Relaxed structures: Im-3m Mo(110) on P-3m1 CaMg2As2(10-11)

5 cells of Mo(110) on 1 of CaMg2As2(10-11), with [1-10] along [1-210]; the film is strained by +2.0% and −2.6% in the plane and +0.4% along its normal. The learned potential PET-MAD placed the film on the substrate, for up to three pairs of terminations. DFT then relaxed up to 6 Å on each side of the interface, with the rest of the substrate held and the rest of the film rigid, and the same atoms of each slab alone.

The interface (12 As, 6 Ca, 12 Mg and 30 Mo atoms), relaxed in r2SCAN+rVV10:
60
Lattice="4.3354 0 0 -2.1677 8.031 0 0 0 44.8" pbc="T T F"
Mg 2.166 3.81 7.023
As -0.001 5.143 7.456
Ca 2.167 7.335 7.823
As 2.166 1.392 8.001
Mg -0.001 2.651 8.819
Mg -0.001 5.541 10.075
As 2.166 6.877 10.8
Ca 2.167 1.017 11.084
As -0.001 3.16 11.398
Mg 2.168 4.477 12.083
Mg 2.168 7.329 13.407
As 2.168 0.606 14.13
Ca 0 2.765 14.404
As 2.168 4.924 14.678
Mg 0 6.232 15.402
Mg 2.168 1.053 16.726
As 0 2.362 17.449
Ca 2.168 4.52 17.723
As 0 6.679 17.997
Mg 2.168 7.988 18.721
Mg 0 2.808 20.045
As 2.169 4.144 20.8
Ca -0.004 6.263 20.961
As -0.004 0.388 21.271
Mg 2.164 1.757 22.158
Mg 2.157 4.541 23.476
Ca 2.153 7.733 24.075
Mg -0.011 3.008 24.636
As -0.02 5.831 24.76
As 2.159 1.412 24.913
Mo 2.13 6.023 26.84
Mo -0.037 1.242 26.865
Mo -0.037 7.615 26.878
Mo 2.128 2.862 26.991
Mo -0.036 4.481 27.004
Mo 2.13 1.257 29.118
Mo 2.13 4.492 29.148
Mo -0.036 6.064 29.119
Mo 2.13 7.665 29.062
Mo -0.037 2.818 29.159
Mo 2.13 6.062 31.348
Mo -0.038 7.67 31.331
Mo -0.036 1.243 31.351
Mo 2.127 2.843 31.365
Mo -0.037 4.462 31.363
Mo 2.129 1.247 33.607
Mo -0.039 2.853 33.607
Mo 2.129 4.459 33.607
Mo -0.039 6.065 33.607
Mo 2.129 7.671 33.607
Mo -0.038 1.243 35.836
Mo 2.13 2.849 35.836
Mo -0.038 4.455 35.836
Mo 2.129 6.062 35.836
Mo -0.038 7.668 35.836
Mo 2.127 1.246 37.985
Mo -0.04 2.852 37.985
Mo 2.127 4.458 37.985
Mo -0.04 6.064 37.985
Mo 2.127 7.67 37.985

The slab of P-3m1 CaMg2As2(10-11) alone (12 As, 6 Ca and 12 Mg atoms), relaxed in r2SCAN+rVV10:
30
Lattice="4.3354 0 0 -2.1677 8.031 0 0 0 32" pbc="T T F"
Mg 2.166 3.81 6.963
As -0.001 5.143 7.395
Ca 2.167 7.335 7.762
As 2.166 1.392 7.941
Mg -0.001 2.651 8.758
Mg -0.001 5.541 10.014
As 2.166 6.877 10.74
Ca 2.167 1.017 11.023
As -0.001 3.16 11.337
Mg 2.168 4.477 12.023
Mg 2.168 7.329 13.346
As 2.168 0.606 14.07
Ca 0 2.765 14.344
As 2.168 4.924 14.618
Mg 0 6.232 15.342
Mg 2.168 1.053 16.665
As 0 2.362 17.389
Ca 2.168 4.52 17.663
As 0 6.679 17.937
Mg 2.168 7.988 18.661
Mg 0 2.808 19.984
As 2.169 4.123 20.688
Ca 0 6.269 20.991
As -0.001 0.409 21.263
Mg 2.167 1.74 21.999
Mg 2.169 4.628 23.272
As 0.001 5.891 24.093
Ca 2.168 7.982 24.224
As 2.167 2.132 24.628
Mg 0 3.469 25.044

The strained slab of Im-3m Mo(110) alone (30 Mo atoms), relaxed in r2SCAN+rVV10:
30
Lattice="4.3354 0 0 -2.1677 8.031 0 0 0 24" pbc="T T F"
Mo -0.056 1.248 6.463
Mo 2.111 2.854 6.463
Mo -0.056 4.46 6.463
Mo 2.111 6.067 6.463
Mo -0.056 7.673 6.463
Mo 2.111 1.248 8.622
Mo -0.057 2.855 8.622
Mo 2.111 4.461 8.622
Mo -0.057 6.067 8.622
Mo 2.111 7.673 8.622
Mo -0.057 1.248 10.856
Mo 2.111 2.854 10.856
Mo -0.057 4.461 10.856
Mo 2.111 6.067 10.856
Mo -0.057 7.673 10.856
Mo 2.111 1.249 13.111
Mo -0.057 2.856 13.111
Mo 2.111 4.462 13.111
Mo -0.057 6.068 13.111
Mo 2.111 7.674 13.111
Mo -0.056 1.246 15.341
Mo 2.112 2.852 15.341
Mo -0.056 4.458 15.341
Mo 2.112 6.064 15.341
Mo -0.056 7.671 15.341
Mo 2.11 1.248 17.489
Mo -0.058 2.855 17.489
Mo 2.11 4.461 17.489
Mo -0.058 6.067 17.489
Mo 2.11 7.673 17.489
